Relaxed point defects in Sc2TeSe2 (Fddd)

Each is one defect in a periodic cell, named by the atoms that it adds and removes. Nearby atoms may have rearranged, and its site needn't be the most stable one. Unless it was free, the lattice is the bulk crystal's, which may come from another functional.

One interstitial Li atom (LiSc24Se24Te12), relaxed in r2SCAN+rVV10 with the lattice free:
61
Lattice="11.4704 0.0013 -0.0032 5.732 -0.0002 11.6347 5.7338 -11.6503 -0.0007" pbc="T T T"
Sc 7.179 -10.667 0.873
Sc 12.919 -6.779 0.865
Sc 7.183 -2.896 0.879
Se 15.927 -10.702 1.01
Se 9.909 -10.64 0.998
Se 10.189 -6.805 0.997
Se 4.172 -6.745 1.011
Se 4.455 -2.923 1.017
Se 9.912 -2.873 1.017
Te 12.916 -8.849 2.895
Sc 10.048 -8.723 2.869
Sc 15.784 -8.722 2.851
Te 7.182 -8.593 2.897
Te 7.183 -4.976 2.901
Sc 4.316 -4.841 2.929
Sc 10.042 -4.83 2.851
Te 12.913 -4.697 2.889
Te 12.926 -1.09 2.898
Sc 4.326 -0.966 2.851
Sc 10.052 -0.955 2.93
Te 7.185 -0.818 2.902
Se 9.902 -10.687 4.782
Se 15.914 -10.63 4.778
Se 10.198 -6.761 4.782
Se 15.654 -6.813 4.778
Se 4.456 -2.862 4.777
Se 9.908 -2.935 4.777
Sc 18.623 -10.675 4.915
Sc 12.949 -6.754 4.904
Sc 7.182 -2.898 4.924
Li 10.293 -8.746 6.513
Sc 15.79 -8.724 6.667
Sc 10.048 -4.807 6.698
Sc 4.309 -0.992 6.699
Se 18.529 -8.755 6.825
Se 13.03 -8.689 6.824
Se 12.769 -4.87 6.836
Se 7.329 -4.808 6.832
Se 7.029 -0.989 6.835
Se 13.06 -0.924 6.834
Te 15.78 -10.796 8.696
Sc 12.926 -10.686 8.701
Te 10.046 -10.553 8.741
Te 10.04 -6.898 8.736
Sc 18.629 -6.769 8.689
Te 15.774 -6.652 8.695
Te 15.782 -3.042 8.723
Sc 7.18 -2.901 8.748
Sc 12.915 -2.895 8.69
Te 10.047 -2.755 8.725
Sc 18.632 -10.674 8.755
Sc 12.921 -6.766 8.762
Se 13.057 -8.759 10.592
Se 18.501 -8.688 10.59
Se 18.792 -4.868 10.598
Se 12.768 -4.806 10.607
Se 13.063 -0.987 10.605
Se 7.04 -0.933 10.608
Sc 15.779 -8.723 10.728
Sc 10.047 -4.818 10.764
Sc 15.785 -0.981 10.764
